Relaxed structures: Au(111) on Al2O3(01−12) (corundum structure)

The metal film is strained to fit the substrate, and the learned potential PET-MAD placed it. DFT then relaxed the substrate's upper half and the film's two nearest planes, with the rest of the film rigid.

The substrate's slab alone (36 Al and 54 O atoms), relaxed in r2SCAN+rVV10:
90
Lattice="0 5.1205 0 -14.2563 0 0 0 0 29.6869" pbc="T T F"
O -13.491 1.453 5.5
O -8.739 1.453 5.5
O -3.987 1.453 5.5
O -12.646 4.013 5.5
O -7.894 4.013 5.5
O -3.142 4.013 5.5
Al -12.015 0.559 5.905
Al -7.263 0.559 5.905
Al -2.511 0.559 5.905
Al -14.122 3.12 5.905
Al -9.37 3.12 5.905
Al -4.618 3.12 5.905
O -10.951 2.035 6.42
O -6.199 2.035 6.42
O -1.447 2.035 6.42
O -10.434 4.595 6.42
O -5.682 4.595 6.42
O -0.93 4.595 6.42
Al -9.52 0.916 7.186
Al -4.768 0.916 7.186
Al -0.016 0.916 7.186
Al -11.865 3.477 7.186
Al -7.113 3.477 7.186
Al -2.361 3.477 7.186
O -12.614 0.176 7.635
O -7.862 0.176 7.635
O -3.11 0.176 7.635
O -13.524 2.736 7.635
O -8.771 2.736 7.635
O -4.019 2.736 7.635
O -10.242 1.002 8.912
O -5.49 1.002 8.912
O -0.738 1.002 8.912
O -11.143 3.562 8.912
O -6.391 3.562 8.912
O -1.639 3.562 8.912
Al -11.883 0.23 9.304
Al -7.13 0.23 9.304
Al -2.378 0.23 9.304
Al -14.255 2.791 9.304
Al -9.502 2.791 9.304
Al -4.75 2.791 9.304
O -12.8 1.672 9.998
O -8.048 1.672 9.998
O -3.296 1.672 9.998
O -13.336 4.233 9.998
O -8.584 4.233 9.998
O -3.832 4.233 9.998
Al -14.255 0.554 10.691
Al -9.502 0.554 10.691
Al -4.75 0.554 10.691
Al -11.882 3.115 10.691
Al -7.13 3.115 10.691
Al -2.378 3.115 10.691
O -10.242 2.343 11.082
O -5.49 2.343 11.082
O -0.738 2.343 11.082
O -11.143 4.903 11.082
O -6.391 4.903 11.082
O -1.639 4.903 11.082
O -13.524 0.609 12.359
O -8.772 0.609 12.359
O -4.02 0.609 12.359
O -12.613 3.169 12.359
O -7.861 3.169 12.359
O -3.109 3.169 12.359
Al -9.52 2.429 12.808
Al -4.768 2.429 12.808
Al -0.016 2.429 12.808
Al -11.865 4.989 12.808
Al -7.113 4.989 12.808
Al -2.361 4.989 12.808
O -10.951 1.31 13.573
O -6.199 1.31 13.573
O -1.447 1.31 13.573
O -10.434 3.87 13.573
O -5.682 3.87 13.573
O -0.93 3.87 13.573
Al -14.122 0.226 14.088
Al -9.37 0.226 14.088
Al -4.618 0.226 14.088
Al -12.015 2.786 14.088
Al -7.263 2.786 14.088
Al -2.511 2.786 14.088
O -13.491 1.893 14.493
O -8.739 1.893 14.493
O -3.987 1.893 14.493
O -12.646 4.453 14.493
O -7.894 4.453 14.493
O -3.142 4.453 14.493

The strained film alone (40 Au atoms), relaxed in r2SCAN+rVV10:
40
Lattice="0 5.1205 0 -14.2563 0 0 0 0 29.6869" pbc="T T F"
Au -11.825 2.32 16.756
Au -8.973 2.32 16.756
Au -6.122 2.32 16.756
Au -3.271 2.32 16.756
Au -0.42 2.32 16.756
Au -13.25 4.881 16.756
Au -10.399 4.881 16.756
Au -7.548 4.881 16.756
Au -4.696 4.881 16.756
Au -1.845 4.881 16.756
Au -13.252 1.43 19.149
Au -10.401 1.43 19.149
Au -7.549 1.43 19.149
Au -4.698 1.43 19.149
Au -1.847 1.43 19.149
Au -11.826 3.99 19.149
Au -8.975 3.99 19.149
Au -6.124 3.99 19.149
Au -3.272 3.99 19.149
Au -0.421 3.99 19.149
Au -11.826 0.546 21.487
Au -8.974 0.546 21.487
Au -6.123 0.546 21.487
Au -3.272 0.546 21.487
Au -0.42 0.546 21.487
Au -13.251 3.106 21.487
Au -10.4 3.106 21.487
Au -7.549 3.106 21.487
Au -4.697 3.106 21.487
Au -1.846 3.106 21.487
Au -11.826 2.253 23.854
Au -8.974 2.253 23.854
Au -6.123 2.253 23.854
Au -3.272 2.253 23.854
Au -0.42 2.253 23.854
Au -13.251 4.813 23.854
Au -10.4 4.813 23.854
Au -7.549 4.813 23.854
Au -4.697 4.813 23.854
Au -1.846 4.813 23.854
